Relaxed surfaces of KTaB2O6 (Cmc21)

Miller indices refer to the conventional cell with roughly a = 7.6 Å, b = 8.7 Å, c = 9.0 Å. A slab's termination, or an adsorbate's site, needn't be the most stable one. Unless it was free, the lattice is the bulk crystal's, which may come from another functional.

A (010) slab (12 B, 6 K, 36 O and 6 Ta atoms), relaxed in r2SCAN:
60
Lattice="7.5558 0 0 0 8.9818 0 0 0 29.7474" pbc="T T F"
O 0 8.701 7.808
K 3.778 7.818 9.545
Ta 0 8.925 9.516
O 3.778 1.471 9.7
O 1.419 1.241 9.914
O 6.137 1.241 9.914
B 2.56 1.915 10.204
B 4.996 1.915 10.204
O 1.286 7.545 10.193
O 6.27 7.545 10.193
B 1.23 6.388 10.877
B 6.326 6.388 10.877
O 2.492 3.038 10.97
O 5.063 3.038 10.97
O 2.36 5.69 11.152
O 5.196 5.69 11.152
O 0 5.872 11.329
K 0 3.142 11.593
Ta 3.778 4.423 11.59
O 3.778 8.692 12.092
O 3.778 4.297 13.334
Ta 3.778 8.811 13.825
O 0 1.416 13.949
K 0 7.694 13.995
O 2.344 1.094 14.26
O 5.212 1.094 14.26
O 2.502 7.401 14.435
O 5.054 7.401 14.435
B 1.219 1.802 14.539
B 6.337 1.802 14.539
B 2.559 6.292 15.208
B 4.997 6.292 15.208
O 1.276 2.91 15.313
O 6.28 2.91 15.313
O 1.434 5.585 15.487
O 6.122 5.585 15.487
K 3.778 3.203 15.752
O 3.778 5.907 15.799
Ta 0 4.32 15.922
O 0 8.788 16.414
O 0 4.201 17.655
K 3.778 7.633 18.154
Ta 0 8.914 18.157
O 3.778 1.381 18.419
O 1.418 1.199 18.596
O 6.138 1.199 18.596
O 1.285 7.529 18.778
O 6.27 7.529 18.778
B 2.548 1.897 18.87
B 5.008 1.897 18.87
B 1.218 6.406 19.543
B 6.338 6.406 19.543
O 2.492 3.054 19.555
O 5.064 3.054 19.555
O 2.359 5.732 19.834
O 5.197 5.732 19.834
O 0 5.961 20.047
K 0 3.327 20.202
Ta 3.778 4.434 20.231
O 3.778 4.21 21.939

A (100) slab (12 B, 6 K, 36 O and 6 Ta atoms), relaxed in r2SCAN:
60
Lattice="8.6287 0 0 0 8.9818 0 0 0 25.9817" pbc="T T F"
O 6.01 1.474 8.057
O 2.619 5.965 8.057
O 0.342 1.281 8.302
O 8.286 5.772 8.302
O 1.624 3.309 8.387
O 7.005 7.8 8.387
K 4.524 3.534 8.505
K 4.105 8.025 8.505
Ta 7.313 0.607 8.861
Ta 1.315 5.098 8.861
B 1.376 2.013 8.971
B 7.252 6.504 8.971
O 2.664 1.23 9.19
O 5.965 5.721 9.19
B 2.295 1.347 10.521
O 1.135 2.096 10.477
B 6.333 5.837 10.521
O 7.494 6.587 10.477
O 7.039 0.798 10.72
O 1.589 5.289 10.72
O 2.904 0.864 11.615
O 5.725 5.355 11.615
O 5.932 2.688 11.663
O 2.697 7.179 11.663
B 6.727 1.612 11.782
B 1.902 6.103 11.782
O 7.334 1.269 12.991
K 1.178 2.992 12.991
O 3.558 3.952 12.991
Ta 5.3 4.05 12.991
O 1.295 5.76 12.991
K 7.45 7.483 12.991
O 5.071 8.443 12.991
Ta 3.329 8.541 12.991
B 6.727 1.612 14.199
B 1.902 6.103 14.199
O 5.932 2.688 14.319
O 2.697 7.179 14.319
O 2.904 0.864 14.367
O 5.725 5.355 14.367
O 7.039 0.798 15.261
O 1.589 5.289 15.261
B 2.295 1.347 15.46
O 1.135 2.096 15.505
B 6.333 5.837 15.46
O 7.494 6.587 15.505
O 2.664 1.23 16.792
O 5.965 5.721 16.792
B 1.376 2.013 17.011
B 7.252 6.504 17.011
Ta 7.313 0.607 17.121
Ta 1.315 5.098 17.121
K 4.524 3.534 17.477
K 4.105 8.025 17.477
O 1.624 3.309 17.595
O 7.005 7.8 17.595
O 0.342 1.281 17.68
O 8.286 5.772 17.68
O 6.01 1.474 17.925
O 2.619 5.965 17.925

A (011) slab (16 B, 8 K, 48 O and 8 Ta atoms), relaxed in r2SCAN with the first 39 atoms held:
80
Lattice="7.5558 0 0 0 12.455 0 0 0 29.1025" pbc="T T F"
O 2.345 5.741 11.989
O 5.211 5.741 11.989
O 0 6.18 11.983
Ta 3.778 9.916 12.304
O 0 3.266 12.585
B 1.218 6.063 12.676
B 6.338 6.063 12.676
O 2.345 11.124 12.867
O 5.211 11.124 12.867
K 3.778 1.221 13.223
B 1.218 11.824 13.162
B 6.338 11.824 13.162
O 0 11.136 13.307
O 1.274 0.705 13.372
O 6.282 0.705 13.372
O 3.778 8.631 13.482
Ta 0 2.141 13.915
O 1.274 6.326 14.003
O 6.282 6.326 14.003
K 3.778 6.198 14.525
O 1.433 2.752 15.1
O 6.123 2.752 15.1
O 3.778 3.191 15.094
Ta 0 6.927 15.415
O 3.778 0.277 15.696
B 2.56 3.074 15.787
B 4.996 3.074 15.787
O 1.433 8.135 15.979
O 6.123 8.135 15.979
B 2.56 8.835 16.273
B 4.996 8.835 16.273
K 0 10.687 16.334
O 3.778 8.147 16.418
O 2.504 10.171 16.483
O 5.052 10.171 16.483
O 0 5.642 16.593
Ta 3.778 11.607 17.027
O 2.504 3.338 17.114
O 5.052 3.338 17.114
K 3.234 0.199 7.448
O 1.476 11.219 9.033
O 3.812 10.865 9.087
O 6.162 11.178 9.128
O 1.443 1.555 9.203
O 6.163 1.551 9.319
O 3.783 5.8 9.445
Ta 0.007 0.113 9.481
O 3.794 1.644 9.45
B 2.543 10.573 9.642
B 2.536 2.222 9.73
B 5.057 10.554 9.67
B 5.043 2.215 9.769
K 7.554 4.139 10.211
O 2.474 3.386 10.418
O 5.078 3.388 10.446
O 2.459 9.744 10.712
O 5.091 9.702 10.732
Ta 3.779 4.895 10.912
O 0.083 12.405 11.167
K 0.004 9.136 11.468
O 7.552 0.6 17.442
K 7.551 3.272 17.715
O 2.228 12.2 18.149
O 5.306 12.244 18.145
B 0.937 12.444 18.356
B 6.603 12.441 18.357
Ta 3.79 3.847 18.578
O 6.3 9.053 18.84
O 2.449 5.198 19.093
O 7.551 11.979 19.293
O 5.303 4.863 19.351
B 1.282 5.844 19.354
O 1.298 7.219 19.433
O 3.633 2.479 19.607
O 0.111 5.117 19.557
K 3.897 7.668 19.559
B 6.364 5.544 19.845
Ta 7.283 8.23 20.103
O 6.177 6.683 20.591
O 0.127 9.3 21.417

A (101) slab (16 B, 8 K, 48 O and 8 Ta atoms), relaxed in r2SCAN with the first 30 atoms held:
80
Lattice="8.6287 0 0 0 11.7373 0 0 0 26.8538" pbc="T T F"
O 3.075 3.558 11.348
O 1.72 5.529 11.342
O 1.239 9.426 11.348
O 2.594 11.398 11.342
O 7.081 2.396 12.243
O 5.862 8.265 12.243
B 2.494 3.077 12.535
K 5.569 4.915 12.49
B 1.82 8.945 12.535
K 7.374 10.784 12.49
O 2.766 1.809 12.941
O 1.548 7.677 12.941
O 8.007 5.705 13.155
Ta 1.117 5.79 13.226
O 4.937 11.574 13.155
Ta 3.197 11.658 13.226
O 1.72 3.889 13.292
O 2.594 9.758 13.292
B 6.809 2.212 13.562
B 6.134 8.081 13.562
O 7.389 1.126 14.239
O 6.034 3.097 14.233
O 5.554 6.994 14.239
O 6.909 8.966 14.233
O 1.548 5.833 15.134
O 2.766 11.701 15.134
B 6.809 0.645 15.426
K 1.254 2.483 15.381
B 6.134 6.513 15.426
K 3.06 8.352 15.381
O 5.301 5.315 8.299
O 7.642 11.183 8.299
O 6.5 1.644 8.504
O 6.443 7.513 8.504
B 7.086 0.517 8.945
B 5.857 6.386 8.945
B 4.681 4.614 9.333
B 8.262 10.482 9.333
K 2.047 1.715 9.438
K 2.267 7.584 9.438
O 3.344 5.012 9.599
O 0.97 10.881 9.599
O 8.497 3.259 9.907
O 4.446 9.128 9.907
O 5.357 3.654 10.013
O 7.586 9.523 10.013
O 7.302 0.558 10.336
Ta 6.957 2.518 10.302
O 5.641 6.427 10.336
Ta 5.986 8.387 10.302
B 2.654 4.73 10.775
B 1.66 10.599 10.775
O 5.667 5.294 15.827
O 7.276 11.163 15.827
O 5.896 1.341 16.122
O 7.047 7.21 16.122
Ta 5.427 3.333 16.214
Ta 7.516 9.202 16.214
B 1.849 5.613 16.422
B 2.465 11.481 16.422
O 3.648 3.184 16.476
O 0.666 9.053 16.476
O 1.54 0.591 17.062
O 2.774 6.46 17.062
O 1.258 4.627 17.194
O 3.056 10.495 17.194
O 6.281 3.428 17.802
O 6.662 9.296 17.802
K 6.159 0.032 18.357
K 6.784 5.9 18.357
B 1.588 4.369 18.525
B 2.726 10.238 18.525
Ta 1.456 1.147 18.849
Ta 2.858 7.016 18.849
O 1.64 3.079 18.972
O 2.674 8.947 18.972
O 8.483 0.788 19.374
O 1.789 5.472 19.354
O 4.46 6.657 19.374
O 2.525 11.34 19.354

A (203) slab (20 B, 10 K, 60 O and 10 Ta atoms), relaxed in r2SCAN with the first 38 atoms held:
100
Lattice="8.6287 0 0 4.3144 14.4612 0 0 0 27.1134" pbc="T T F"
O 10.349 5.808 11.471
O 7.081 2.557 11.728
B 10.449 10.825 11.81
O 6.909 12.521 11.88
B 2.494 3.166 12.149
O 9.251 14.329 12.109
Ta 7.512 14.397 12.195
O 2.766 1.842 12.294
O 9.868 9.625 12.256
K 5.569 4.976 12.473
O 11.223 11.558 12.644
O 5.862 8.307 12.901
B 6.809 2.114 12.983
O 1.72 3.81 13.053
O 8.007 5.617 13.282
B 10.449 8.916 13.322
O 7.389 0.914 13.429
Ta 9.746 5.686 13.369
O 10.177 7.593 13.467
K 7.374 10.726 13.646
O 6.034 2.847 13.817
O 7.081 14.058 14.074
B 6.134 7.864 14.156
O 11.223 9.561 14.227
B 6.809 0.205 14.495
O 4.937 11.368 14.455
Ta 11.826 11.436 14.542
O 5.554 6.664 14.602
O 11.395 13.343 14.64
K 1.254 2.015 14.819
O 6.909 8.597 14.99
O 10.177 5.347 15.247
B 6.809 13.614 15.329
O 6.034 0.85 15.4
O 3.692 2.657 15.628
Ta 5.432 2.725 15.715
B 6.134 5.955 15.669
O 7.389 12.414 15.776
K 5.686 11.48 7.474
O 11.068 10.861 7.851
O 6.047 14.086 8.128
O 8.221 11.153 8.26
O 5.267 6.123 8.444
O 9.897 13.695 8.411
O 5.373 1.678 8.511
K 2.643 1.999 8.458
Ta 9.813 11.779 8.733
B 5.985 0.47 8.787
K 2.576 8.38 8.802
O 8.055 3.326 9.01
O 5.473 8.499 9.031
B 4.671 5.199 9.305
B 5.627 7.162 9.264
B 6.186 13.778 9.375
O 7.086 0.69 9.606
O 5.287 4.09 9.745
O 3.382 5.637 9.712
Ta 6.667 2.632 9.778
O 5.645 12.513 9.875
O 2.499 0.097 10.366
O 5.923 6.893 10.597
O 10.144 11.312 10.584
B 2.633 5.115 10.752
B 6.254 11.865 10.903
O 2.966 3.806 11.042
O 6.16 10.502 11.016
Ta 5.38 8.778 11.063
O 3.641 8.923 11.174
K 12.098 13.607 11.388
O 5.809 4.607 15.837
K 3.191 7.855 15.954
O 6.04 14.368 16.234
B 1.847 4.828 16.424
O 11.203 11.057 16.398
O 6.905 6.556 16.592
O 1.192 3.745 16.955
Ta 6.764 8.652 16.953
O 7.036 10.487 17.106
B 10.053 10.698 17.063
B 7.635 11.815 17.082
O 2.838 5.462 17.226
O 9.114 11.635 17.296
O 10.016 9.365 17.541
K 11.02 13.53 17.532
O 5.146 8.383 17.602
O 5.562 2.286 17.777
O 7.123 12.735 18.109
Ta 6.216 14.366 18.14
B 1.431 3.213 18.235
B 4.684 1.532 18.312
B 9.402 8.417 18.318
O 1.562 1.914 18.397
O 8.076 8.188 18.38
O 3.894 0.715 18.82
O 4.652 13.913 18.782
Ta 2.467 5.821 19.032
O 10.232 7.514 19.007
K 6.392 6.084 19.119
O 1.532 4.172 19.272
O 3.965 5.815 19.933
